Relaxed structures from a DFT study of cyclo[C(CHCH2)CHCHCHCHCH] adsorbed on Mo(110)

They can include metastable forms and reference structures, such as a clean host or a free molecule. Learned potentials proposed many of the starting structures, and made any amorphous part.

A slab (C8H8Mo64), relaxed in rev-vdW-DF2 with the first 32 atoms held:
80
Lattice="10.9074 0 0 -3.6358 10.2836 0 0 0 22.5" pbc="T T F"
Mo 0 0 6
Mo 2.727 0 6
Mo 5.454 0 6
Mo 8.181 0 6
Mo -0.909 2.571 6
Mo 1.818 2.571 6
Mo 4.545 2.571 6
Mo 7.272 2.571 6
Mo -1.818 5.142 6
Mo 0.909 5.142 6
Mo 3.636 5.142 6
Mo 6.363 5.142 6
Mo -2.727 7.713 6
Mo 0 7.713 6
Mo 2.727 7.713 6
Mo 5.454 7.713 6
Mo 0.909 1.285 8.226
Mo 3.636 1.285 8.226
Mo 6.363 1.285 8.226
Mo 9.089 1.285 8.226
Mo 0 3.856 8.226
Mo 2.727 3.856 8.226
Mo 5.454 3.856 8.226
Mo 8.181 3.856 8.226
Mo -0.909 6.427 8.226
Mo 1.818 6.427 8.226
Mo 4.545 6.427 8.226
Mo 7.272 6.427 8.226
Mo -1.818 8.998 8.226
Mo 0.909 8.998 8.226
Mo 3.636 8.998 8.226
Mo 6.363 8.998 8.226
Mo 1.812 10.27 10.449
Mo 7.257 10.279 10.448
Mo 2.716 0.013 10.476
Mo 7.279 2.547 10.46
Mo -0.907 2.581 10.468
Mo 1.816 2.593 10.451
Mo 4.554 2.566 10.466
Mo -1.789 5.136 10.455
Mo 3.634 5.142 10.463
Mo 6.374 5.129 10.473
Mo 0.919 5.152 10.45
Mo -2.724 7.705 10.456
Mo -0.001 7.714 10.462
Mo 2.728 7.714 10.472
Mo 5.459 7.709 10.467
Mo 4.536 10.271 10.456
Mo 3.654 1.279 12.581
Mo 6.378 1.289 12.633
Mo 2.751 3.844 12.604
Mo 5.402 3.903 12.619
Mo -0.912 6.434 12.593
Mo 1.812 6.436 12.591
Mo 4.553 6.428 12.615
Mo 7.279 6.435 12.598
Mo -1.786 8.969 12.588
Mo 0.926 8.995 12.619
Mo 3.617 9.006 12.597
Mo 6.39 8.965 12.601
Mo 9.136 1.228 12.659
Mo 0.936 1.277 12.732
Mo -0.005 3.845 12.681
Mo 8.138 3.843 12.689
C 6.69 3.034 14.403
H 6.539 1.949 14.702
C 10.389 0.715 14.8
C 9.19 2.907 14.805
H 5.801 3.597 14.797
C 0.765 1.378 14.921
C 9.155 1.454 14.861
C 0.778 2.829 14.893
C -0.432 3.595 14.911
C 7.952 3.652 14.857
H 6.714 9.942 15.101
H 1.701 3.32 15.22
H 8.289 0.964 15.309
H -0.415 4.601 15.34
H 1.597 0.848 15.388
H 7.915 4.587 15.42

A slab (C8H8Mo64), relaxed in rev-vdW-DF2 with the first 32 atoms held:
80
Lattice="10.9074 0 0 -3.6358 10.2836 0 0 0 22.5" pbc="T T F"
Mo 0 0 6
Mo 2.727 0 6
Mo 5.454 0 6
Mo 8.181 0 6
Mo -0.909 2.571 6
Mo 1.818 2.571 6
Mo 4.545 2.571 6
Mo 7.272 2.571 6
Mo -1.818 5.142 6
Mo 0.909 5.142 6
Mo 3.636 5.142 6
Mo 6.363 5.142 6
Mo -2.727 7.713 6
Mo 0 7.713 6
Mo 2.727 7.713 6
Mo 5.454 7.713 6
Mo 0.909 1.285 8.226
Mo 3.636 1.285 8.226
Mo 6.363 1.285 8.226
Mo 9.089 1.285 8.226
Mo 0 3.856 8.226
Mo 2.727 3.856 8.226
Mo 5.454 3.856 8.226
Mo 8.181 3.856 8.226
Mo -0.909 6.427 8.226
Mo 1.818 6.427 8.226
Mo 4.545 6.427 8.226
Mo 7.272 6.427 8.226
Mo -1.818 8.998 8.226
Mo 0.909 8.998 8.226
Mo 3.636 8.998 8.226
Mo 6.363 8.998 8.226
Mo -0.006 0.035 10.441
Mo 2.723 7.69 10.446
Mo 2.73 -0.001 10.451
Mo -0.909 2.582 10.453
Mo 1.826 2.569 10.474
Mo 4.56 2.56 10.472
Mo 7.285 2.558 10.465
Mo 0.903 5.139 10.469
Mo 3.624 5.129 10.456
Mo 6.361 5.15 10.464
Mo 9.069 5.158 10.481
Mo -2.724 7.729 10.451
Mo 0.002 7.712 10.459
Mo 5.455 7.708 10.481
Mo 1.823 10.273 10.459
Mo 4.545 10.282 10.453
Mo 0.946 1.306 12.571
Mo 3.646 1.276 12.608
Mo 5.474 3.809 12.571
Mo 0.012 3.858 12.598
Mo 2.704 3.861 12.612
Mo 8.162 3.896 12.578
Mo -0.924 6.433 12.603
Mo 1.817 6.406 12.6
Mo 4.534 6.398 12.624
Mo -1.777 8.989 12.578
Mo 0.879 8.984 12.581
Mo 6.409 9.012 12.636
Mo 6.356 1.256 12.679
Mo 9.099 1.326 12.711
Mo 7.212 6.431 12.745
Mo 3.611 8.953 12.655
C 5.948 6.522 14.635
C 9.814 0.088 14.812
C 7.58 1.155 14.779
H 4.843 6.392 14.794
C 6.45 7.89 14.792
C 4.122 8.93 14.846
C 5.575 9.047 14.79
C 3.309 10.127 14.793
C 9.008 1.265 14.948
H -0.044 0.16 15.116
H 6.988 2.01 15.125
H 6.442 5.747 15.236
H 2.303 10.059 15.212
H 7.413 8.018 15.297
H 9.433 2.161 15.4
H 3.693 8.068 15.362

A slab (C8H8Mo64), relaxed in rev-vdW-DF2 with the first 32 atoms held:
80
Lattice="10.9074 0 0 -3.6358 10.2836 0 0 0 22.5" pbc="T T F"
Mo 0 0 6
Mo 2.727 0 6
Mo 5.454 0 6
Mo 8.181 0 6
Mo -0.909 2.571 6
Mo 1.818 2.571 6
Mo 4.545 2.571 6
Mo 7.272 2.571 6
Mo -1.818 5.142 6
Mo 0.909 5.142 6
Mo 3.636 5.142 6
Mo 6.363 5.142 6
Mo -2.727 7.713 6
Mo 0 7.713 6
Mo 2.727 7.713 6
Mo 5.454 7.713 6
Mo 0.909 1.285 8.226
Mo 3.636 1.285 8.226
Mo 6.363 1.285 8.226
Mo 9.089 1.285 8.226
Mo 0 3.856 8.226
Mo 2.727 3.856 8.226
Mo 5.454 3.856 8.226
Mo 8.181 3.856 8.226
Mo -0.909 6.427 8.226
Mo 1.818 6.427 8.226
Mo 4.545 6.427 8.226
Mo 7.272 6.427 8.226
Mo -1.818 8.998 8.226
Mo 0.909 8.998 8.226
Mo 3.636 8.998 8.226
Mo 6.363 8.998 8.226
Mo 0.929 5.152 10.446
Mo 7.237 10.277 10.441
Mo 5.432 0.014 10.48
Mo -0.907 2.57 10.452
Mo 1.823 2.571 10.481
Mo 4.537 2.57 10.464
Mo 7.289 2.562 10.465
Mo -1.806 5.14 10.459
Mo 6.379 5.131 10.472
Mo 3.644 5.157 10.456
Mo -2.725 7.709 10.451
Mo 0.002 7.711 10.459
Mo 2.727 7.719 10.47
Mo 5.458 7.705 10.474
Mo -0.923 10.276 10.451
Mo 4.534 10.279 10.453
Mo 0.913 1.236 12.636
Mo 6.32 1.289 12.578
Mo 2.75 3.877 12.624
Mo 5.505 3.853 12.57
Mo 1.838 6.434 12.6
Mo 4.534 6.447 12.612
Mo 7.284 6.42 12.608
Mo -0.905 6.459 12.581
Mo -1.794 8.962 12.579
Mo 0.899 9.011 12.603
Mo 3.638 8.986 12.598
Mo 6.356 8.955 12.571
Mo 3.614 1.341 12.744
Mo 9.056 1.261 12.711
Mo 0.034 3.894 12.655
Mo 8.207 3.87 12.679
C 3.109 2.502 14.636
C 10.467 0.995 14.812
C 1.989 1.57 14.793
C 0.606 2.007 14.792
C 8.712 2.741 14.777
C 0.227 3.415 14.847
H 2.863 3.586 14.801
C -1.173 3.779 14.792
C 9.088 1.359 14.947
H 7.708 3.012 15.124
H 7.115 10.266 15.115
H 4.008 2.291 15.231
H -1.447 4.749 15.211
H 2.189 0.619 15.296
H 8.387 0.657 15.397
H 0.896 4.11 15.36

A slab (C8H8Mo64), relaxed in rev-vdW-DF2 with the first 32 atoms held:
80
Lattice="10.9074 0 0 -3.6358 10.2836 0 0 0 22.5" pbc="T T F"
Mo 0 0 6
Mo 2.727 0 6
Mo 5.454 0 6
Mo 8.181 0 6
Mo -0.909 2.571 6
Mo 1.818 2.571 6
Mo 4.545 2.571 6
Mo 7.272 2.571 6
Mo -1.818 5.142 6
Mo 0.909 5.142 6
Mo 3.636 5.142 6
Mo 6.363 5.142 6
Mo -2.727 7.713 6
Mo 0 7.713 6
Mo 2.727 7.713 6
Mo 5.454 7.713 6
Mo 0.909 1.285 8.226
Mo 3.636 1.285 8.226
Mo 6.363 1.285 8.226
Mo 9.089 1.285 8.226
Mo 0 3.856 8.226
Mo 2.727 3.856 8.226
Mo 5.454 3.856 8.226
Mo 8.181 3.856 8.226
Mo -0.909 6.427 8.226
Mo 1.818 6.427 8.226
Mo 4.545 6.427 8.226
Mo 7.272 6.427 8.226
Mo -1.818 8.998 8.226
Mo 0.909 8.998 8.226
Mo 3.636 8.998 8.226
Mo 6.363 8.998 8.226
Mo 2.738 0.01 10.447
Mo 6.368 5.121 10.448
Mo -2.714 7.713 10.448
Mo 0.006 7.738 10.443
Mo 8.189 0 10.463
Mo 1.813 2.575 10.461
Mo 4.543 2.571 10.47
Mo 7.269 2.552 10.452
Mo 9.99 2.574 10.468
Mo 0.898 5.15 10.466
Mo 3.636 5.141 10.455
Mo 9.08 5.146 10.457
Mo 2.733 7.714 10.455
Mo 5.468 7.709 10.465
Mo -3.626 10.272 10.478
Mo 1.823 10.281 10.478
Mo 0.938 1.263 12.587
Mo 3.627 1.284 12.602
Mo 6.356 1.289 12.594
Mo 9.098 1.291 12.633
Mo 0.028 3.788 12.643
Mo 2.717 3.849 12.616
Mo 5.433 3.847 12.589
Mo 1.847 6.409 12.596
Mo 4.517 6.418 12.591
Mo 0.936 9.001 12.59
Mo 3.663 8.99 12.61
Mo 6.307 9.02 12.63
Mo 8.178 3.867 12.664
Mo -0.848 6.443 12.67
Mo 7.248 6.455 12.659
Mo -1.796 8.953 12.695
C 9.379 3.339 14.549
C 7.428 7.995 14.655
H -0.478 3.702 14.755
C 8.448 5.712 14.793
C 8.293 4.262 14.87
C -1.132 6.333 14.852
C 7.278 6.559 14.861
C -1.032 7.782 14.871
C -2.184 8.629 14.878
H 6.547 8.612 14.936
H 9.282 2.333 14.997
H -0.086 8.199 15.231
H -0.332 5.776 15.347
H 6.353 6.161 15.287
H 7.424 3.88 15.413
H -2.135 9.601 15.373

A slab (C8H8Mo64), relaxed in rev-vdW-DF2 with the first 32 atoms held:
80
Lattice="10.9074 0 0 -3.6358 10.2836 0 0 0 22.5" pbc="T T F"
Mo 0 0 6
Mo 2.727 0 6
Mo 5.454 0 6
Mo 8.181 0 6
Mo -0.909 2.571 6
Mo 1.818 2.571 6
Mo 4.545 2.571 6
Mo 7.272 2.571 6
Mo -1.818 5.142 6
Mo 0.909 5.142 6
Mo 3.636 5.142 6
Mo 6.363 5.142 6
Mo -2.727 7.713 6
Mo 0 7.713 6
Mo 2.727 7.713 6
Mo 5.454 7.713 6
Mo 0.909 1.285 8.226
Mo 3.636 1.285 8.226
Mo 6.363 1.285 8.226
Mo 9.089 1.285 8.226
Mo 0 3.856 8.226
Mo 2.727 3.856 8.226
Mo 5.454 3.856 8.226
Mo 8.181 3.856 8.226
Mo -0.909 6.427 8.226
Mo 1.818 6.427 8.226
Mo 4.545 6.427 8.226
Mo 7.272 6.427 8.226
Mo -1.818 8.998 8.226
Mo 0.909 8.998 8.226
Mo 3.636 8.998 8.226
Mo 6.363 8.998 8.226
Mo 1.826 2.564 10.442
Mo 4.537 2.577 10.448
Mo 0.879 5.134 10.446
Mo 9.067 5.125 10.448
Mo 5.471 0.016 10.452
Mo 8.204 0.01 10.458
Mo 7.259 2.575 10.47
Mo 9.992 2.562 10.472
Mo 3.616 5.164 10.479
Mo 6.348 5.151 10.474
Mo -2.717 7.708 10.473
Mo 0.022 7.707 10.453
Mo 2.72 7.739 10.465
Mo 5.453 7.717 10.458
Mo -3.623 10.278 10.459
Mo -0.888 10.258 10.483
Mo 0.913 1.285 12.609
Mo 3.644 1.323 12.6
Mo 6.359 1.348 12.571
Mo 9.107 1.272 12.591
Mo 0.054 3.796 12.583
Mo 2.737 3.819 12.599
Mo 5.444 3.875 12.62
Mo 8.174 3.899 12.637
Mo -0.993 6.4 12.636
Mo 7.184 6.478 12.612
Mo -1.838 9.037 12.626
Mo 3.671 9.023 12.588
Mo 6.366 8.996 12.619
Mo 1.816 6.379 12.694
Mo 4.531 6.398 12.654
Mo 0.906 9.042 12.752
C -1.117 4.751 14.364
C 2.476 8.616 14.611
H -0.245 4.089 14.679
C 2.697 7.156 14.72
H 8.858 4.262 14.759
C -1.023 6.151 14.816
C 0.213 6.908 14.788
C 1.537 6.322 14.913
C 0.057 8.368 14.898
H 3.357 9.255 14.852
C 1.204 9.19 14.994
H 3.651 6.819 15.153
H -0.911 8.738 15.263
H 1.644 5.333 15.359
H -1.867 6.583 15.358
H 1.149 10.206 15.386
